Relaxed surfaces of Au2CuAl (Fm-3m)

Miller indices refer to the conventional cell with roughly a = 6.2 Å. A slab's termination, or an adsorbate's site, needn't be the most stable one. Unless it was free, the lattice is the bulk crystal's, which may come from another functional.

A (110) slab (4 Al, 8 Au and 4 Cu atoms), relaxed in r2SCAN:
16
Lattice="4.4054 0 0 0 6.2302 0 0 0 20.8281" pbc="T T F"
Au 2.203 1.529 7.016
Au 2.203 4.701 7.016
Al 0 0 7.202
Cu 0 3.115 7.258
Al 2.203 3.115 9.091
Cu 2.203 0 9.214
Au 0 1.53 9.445
Au 0 4.7 9.445
Au 2.203 1.585 11.384
Au 2.203 4.645 11.384
Cu 0 3.115 11.614
Al 0 0 11.737
Cu 2.203 0 13.57
Al 2.203 3.115 13.626
Au 0 1.586 13.812
Au 0 4.644 13.812

A (110) slab with H added as an adsorbate (8 Al, 16 Au, 8 Cu and 1 H atoms), relaxed in r2SCAN with the first 16 atoms held:
33
Lattice="4.4054 6.2302 0 -4.4054 6.2302 0 0 0 20.8281" pbc="T T F"
Au -2.203 4.701 5.766
Au 2.203 4.701 5.766
Au -2.203 7.76 5.766
Au 2.203 7.76 5.766
Al 0 0 5.952
Cu 0 3.115 6.008
Al 0 6.23 5.952
Cu 0 9.345 6.008
Al -2.203 3.115 7.841
Al 2.203 3.115 7.841
Cu -2.203 6.23 7.964
Cu 2.203 6.23 7.964
Au 0 1.53 8.195
Au 0 4.7 8.195
Au 0 7.76 8.195
Au 0 10.93 8.195
Au 2.186 4.634 10.11
Au 2.2 7.807 10.102
Au -2.207 4.651 10.154
Au -2.206 7.784 10.187
Cu -0.004 9.377 10.349
Cu -0.006 3.135 10.434
Al -0.011 6.192 10.516
Al 4.399 6.228 10.461
Cu 2.005 6.223 12.288
Al 2.093 9.258 12.343
Al 2.056 3.185 12.389
Cu -2.26 6.242 12.406
Au -0.124 7.945 12.542
Au -0.107 1.51 12.585
Au -0.141 10.941 12.562
Au -0.174 4.531 12.722
H -1.298 5.594 13.602

A (110) slab with H added as an adsorbate (8 Al, 16 Au, 8 Cu and 1 H atoms), relaxed in r2SCAN with the first 16 atoms held:
33
Lattice="4.4054 6.2302 0 -4.4054 6.2302 0 0 0 20.8281" pbc="T T F"
Au -2.203 4.701 5.766
Au 2.203 4.701 5.766
Au -2.203 7.76 5.766
Au 2.203 7.76 5.766
Al 0 0 5.952
Cu 0 3.115 6.008
Al 0 6.23 5.952
Cu 0 9.345 6.008
Al -2.203 3.115 7.841
Al 2.203 3.115 7.841
Cu -2.203 6.23 7.964
Cu 2.203 6.23 7.964
Au 0 1.53 8.195
Au 0 4.7 8.195
Au 0 7.76 8.195
Au 0 10.93 8.195
Au -2.203 4.649 10.147
Au 2.203 4.649 10.147
Au -2.203 7.812 10.147
Au 2.203 7.812 10.147
Cu 0 3.132 10.392
Al 0 6.23 10.41
Cu 0 9.328 10.392
Al 0 0 10.526
Cu -2.263 6.23 12.308
Cu 2.263 6.23 12.308
Al -2.203 3.115 12.389
Al 2.203 3.115 12.389
Au 0 1.62 12.605
Au 0 4.627 12.612
Au 0 7.833 12.612
Au 0 10.841 12.605
H 0 6.23 13.469

A (110) slab with H added as an adsorbate (8 Al, 16 Au, 8 Cu and 1 H atoms), relaxed in r2SCAN with the first 16 atoms held:
33
Lattice="4.4054 6.2302 0 -4.4054 6.2302 0 0 0 20.8281" pbc="T T F"
Au -2.203 4.701 5.766
Au 2.203 4.701 5.766
Au -2.203 7.76 5.766
Au 2.203 7.76 5.766
Al 0 0 5.952
Cu 0 3.115 6.008
Al 0 6.23 5.952
Cu 0 9.345 6.008
Al -2.203 3.115 7.841
Al 2.203 3.115 7.841
Cu -2.203 6.23 7.964
Cu 2.203 6.23 7.964
Au 0 1.53 8.195
Au 0 4.7 8.195
Au 0 7.76 8.195
Au 0 10.93 8.195
Au 2.196 4.632 10.114
Au 2.196 7.829 10.114
Au -2.178 4.662 10.166
Au -2.178 7.798 10.166
Cu 0.01 3.075 10.411
Al 4.403 6.23 10.431
Cu 0.01 9.386 10.411
Al 0.017 6.23 10.504
Cu 2.33 6.23 12.268
Al -2.063 3.058 12.382
Cu -2.062 6.23 12.389
Al -2.063 9.402 12.382
Au 0.149 1.622 12.634
Au 0.126 4.646 12.585
Au 0.126 7.815 12.585
Au 0.149 10.838 12.634
H -3.499 6.23 13.374

A (110) slab with CO added as an adsorbate (8 Al, 16 Au, 1 C, 8 Cu and 1 O atoms), relaxed in r2SCAN with the first 16 atoms held:
34
Lattice="4.4054 6.2302 0 -4.4054 6.2302 0 0 0 20.8281" pbc="T T F"
Au -2.203 4.701 5.766
Au 2.203 4.701 5.766
Au -2.203 7.76 5.766
Au 2.203 7.76 5.766
Al 0 0 5.952
Cu 0 3.115 6.008
Al 0 6.23 5.952
Cu 0 9.345 6.008
Al -2.203 3.115 7.841
Al 2.203 3.115 7.841
Cu -2.203 6.23 7.964
Cu 2.203 6.23 7.964
Au 0 1.53 8.195
Au 0 4.7 8.195
Au 0 7.76 8.195
Au 0 10.93 8.195
Au 2.207 4.612 10.082
Au 2.207 7.848 10.083
Cu 0 3.128 10.329
Au -2.215 4.723 10.255
Au -2.216 7.737 10.257
Cu -0.001 9.333 10.329
Al 0.035 6.23 10.46
Al 4.36 6.23 10.503
Cu 2.171 6.23 12.278
Al 2.141 3.166 12.363
Al 2.142 9.295 12.363
Au -0.003 4.642 12.545
Cu -2.297 6.228 12.536
Au -0.003 7.819 12.544
Au -0.102 1.65 12.55
Au -0.103 10.81 12.551
C -2.251 6.229 14.382
O -2.237 6.224 15.518

A (110) slab with CO added as an adsorbate (8 Al, 16 Au, 1 C, 8 Cu and 1 O atoms), relaxed in r2SCAN with the first 16 atoms held:
34
Lattice="4.4054 6.2302 0 -4.4054 6.2302 0 0 0 20.8281" pbc="T T F"
Au -2.203 4.701 5.766
Au 2.203 4.701 5.766
Au -2.203 7.76 5.766
Au 2.203 7.76 5.766
Al 0 0 5.952
Cu 0 3.115 6.008
Al 0 6.23 5.952
Cu 0 9.345 6.008
Al -2.203 3.115 7.841
Al 2.203 3.115 7.841
Cu -2.203 6.23 7.964
Cu 2.203 6.23 7.964
Au 0 1.53 8.195
Au 0 4.7 8.195
Au 0 7.76 8.195
Au 0 10.93 8.195
Au -2.203 4.646 10.139
Au 2.203 7.816 10.137
Au 2.203 4.629 10.158
Au -2.203 7.831 10.155
Al 0 0.001 10.435
Cu -0.001 3.115 10.389
Al 0 6.232 10.435
Cu 0 9.345 10.389
Cu 2.205 6.183 12.323
Cu -2.2 6.283 12.324
Al -2.201 3.114 12.409
Al -2.2 9.342 12.383
Au -0.052 1.55 12.543
Au -0.054 4.682 12.542
Au 0.057 7.781 12.543
Au 0.058 10.912 12.542
C 2.204 3.139 14.393
O 2.204 3.155 15.53
